Relaxed point defects in Mn3Sn2Ge (P6/mmm)

Each is one defect in a periodic cell, named by the atoms that it adds and removes. Nearby atoms may have rearranged, and its site needn't be the most stable one. Unless it was free, the lattice is the bulk crystal's, which may come from another functional.

One interstitial Ar atom (ArGe12Mn36Sn24, net moment 89.9 μB), relaxed in r2SCAN with the lattice free:
73
Lattice="5.2169 9.036 0 5.2169 -9.036 0 0 0 -13.8909" pbc="T T T"
Sn 5.231 -5.945 -11.58
Sn 5.231 -3.006 -11.58
Sn 2.686 -1.536 -11.58
Sn 7.776 -1.536 -11.58
Ar 0.014 0.006 -11.58
Sn 2.686 1.549 -11.58
Sn 7.776 1.549 -11.58
Sn 5.231 3.018 -11.58
Sn 5.231 5.957 -11.58
Mn 3.916 -6.752 -9.235
Ge 2.622 -4.512 -9.25
Mn 5.231 -4.507 -9.237
Mn 1.329 -2.272 -9.235
Mn 3.931 -2.255 -9.237
Mn 6.531 -2.255 -9.237
Mn 2.644 0.006 -9.235
Ge 5.231 0.006 -9.25
Mn 7.817 0.006 -9.235
Mn 1.329 2.284 -9.235
Mn 3.931 2.268 -9.237
Mn 6.531 2.268 -9.237
Ge 2.622 4.524 -9.25
Mn 5.231 4.519 -9.237
Mn 3.916 6.764 -9.235
Ge 0.014 0.006 -8.891
Sn 5.231 -6.009 -6.927
Sn 5.231 -3.006 -6.93
Sn 2.63 -1.504 -6.927
Sn 7.832 -1.504 -6.927
Sn 2.63 1.516 -6.927
Sn 7.832 1.516 -6.927
Sn 5.231 3.018 -6.93
Sn 5.231 6.021 -6.927
Mn 3.925 -6.768 -4.635
Ge 2.622 -4.512 -4.635
Mn 5.231 -4.51 -4.635
Mn 1.32 -2.256 -4.635
Mn 3.929 -2.254 -4.635
Mn 6.533 -2.254 -4.635
Ge 0.014 0.006 -4.635
Mn 2.626 0.006 -4.635
Ge 5.231 0.006 -4.635
Mn 7.835 0.006 -4.635
Mn 1.32 2.268 -4.635
Mn 3.929 2.266 -4.635
Mn 6.533 2.266 -4.635
Ge 2.622 4.524 -4.635
Mn 5.231 4.522 -4.635
Mn 3.925 6.78 -4.635
Sn 5.231 -6.009 -2.343
Sn 5.231 -3.006 -2.34
Sn 2.63 -1.504 -2.343
Sn 7.832 -1.504 -2.343
Sn 2.63 1.516 -2.343
Sn 7.832 1.516 -2.343
Sn 5.231 3.018 -2.34
Sn 5.231 6.021 -2.343
Ge 0.014 0.006 -0.378
Mn 3.916 -6.752 -0.035
Ge 2.622 -4.512 -0.02
Mn 5.231 -4.507 -0.033
Mn 1.329 -2.272 -0.035
Mn 3.931 -2.255 -0.033
Mn 6.531 -2.255 -0.033
Mn 2.644 0.006 -0.035
Ge 5.231 0.006 -0.02
Mn 7.817 0.006 -0.035
Mn 1.329 2.284 -0.035
Mn 3.931 2.268 -0.033
Mn 6.531 2.268 -0.033
Ge 2.622 4.524 -0.02
Mn 5.231 4.519 -0.033
Mn 3.916 6.764 -0.035
